Relaxed structures from a DFT study of SiF4 adsorbed on Si0.5Ge0.5(100)-(2×1), with one H on each dimer atom

They can include metastable forms and reference structures, such as a clean host or a free molecule. Learned potentials proposed many of the starting structures, and made any amorphous part.

A slab (F4Ge28H24Si29), relaxed in r2SCAN+rVV10 with the first 32 atoms held:
85
Lattice="11.0667 0 0 0 11.0667 0 0 0 28" pbc="T T F"
H 3.598 0.842 5.015
H 9.121 0.841 5.006
H 4.704 1.916 5.021
H 10.257 1.954 5.036
H 0.807 3.582 5.037
H 6.372 3.599 5.017
H 1.93 4.685 5.029
H 7.483 4.721 5.046
H 9.133 6.326 5.044
H 3.584 6.371 5
H 4.724 7.489 5.036
H 10.237 7.505 5.044
H 0.831 9.102 5.049
H 6.342 9.119 5.042
H 1.928 10.234 5.017
H 7.467 10.225 5.018
Ge 2.767 0 5.959
Ge 8.3 0 5.959
Si 0 2.767 5.959
Ge 5.533 2.767 5.959
Ge 2.767 5.533 5.959
Si 8.3 5.533 5.959
Si 0 8.3 5.959
Si 5.533 8.3 5.959
Si 1.383 1.383 7.343
Ge 6.917 1.383 7.343
Si 4.15 4.15 7.343
Ge 9.683 4.15 7.343
Si 1.383 6.917 7.343
Si 6.917 6.917 7.343
Ge 4.15 9.683 7.343
Ge 9.683 9.683 7.343
Si 2.724 2.806 8.675
Si 0.05 5.512 8.704
Ge 5.533 5.533 8.721
Ge 2.753 8.278 8.741
Si 8.258 8.303 8.688
Si 5.55 11.046 8.714
Ge 11.064 0.046 8.76
Ge 8.333 2.74 8.786
Ge 4.118 1.383 9.985
Ge 9.664 6.9 9.986
Si 1.368 4.128 10.137
Si 6.935 4.163 10.058
Si 1.395 9.702 10.054
Si 9.717 1.4 10.229
Ge 4.16 6.917 10.221
Ge 6.906 9.666 10.17
Ge 5.537 2.774 11.361
Si 8.28 5.543 11.357
Ge 11.052 8.326 11.36
Si 2.768 11.055 11.355
Si 0.038 2.765 11.583
Ge 2.728 5.491 11.62
Si 5.535 8.303 11.639
Ge 8.342 11.06 11.633
Si 1.458 1.285 12.823
Si 6.986 6.837 12.842
Si 4.08 9.771 12.836
Ge 6.832 1.438 12.929
Ge 4.231 4.074 12.944
Ge 9.631 4.238 12.855
Ge 1.283 6.99 12.926
Si 9.782 9.611 12.908
Si 5.002 0.448 14.105
Ge 3.27 2.168 14.135
Si 6.066 5.074 14.114
Si 10.513 6.063 14.127
Ge 8.79 7.791 14.115
Ge 2.263 8.876 14.125
Si 0.509 10.591 14.074
Ge 7.777 3.322 14.162
H 5.35 0.038 15.497
F 2.653 5.426 15.538
H 5.724 5.487 15.507
H 10.832 5.678 15.534
H 8.369 8.158 15.546
H 0.164 11.005 15.466
H 2.852 2.486 15.581
H 8.186 2.98 15.604
H 2.662 8.536 15.57
Si 2.412 5.104 17.049
F 1.268 4.055 17.199
F 3.726 4.536 17.667
F 2.013 6.416 17.79
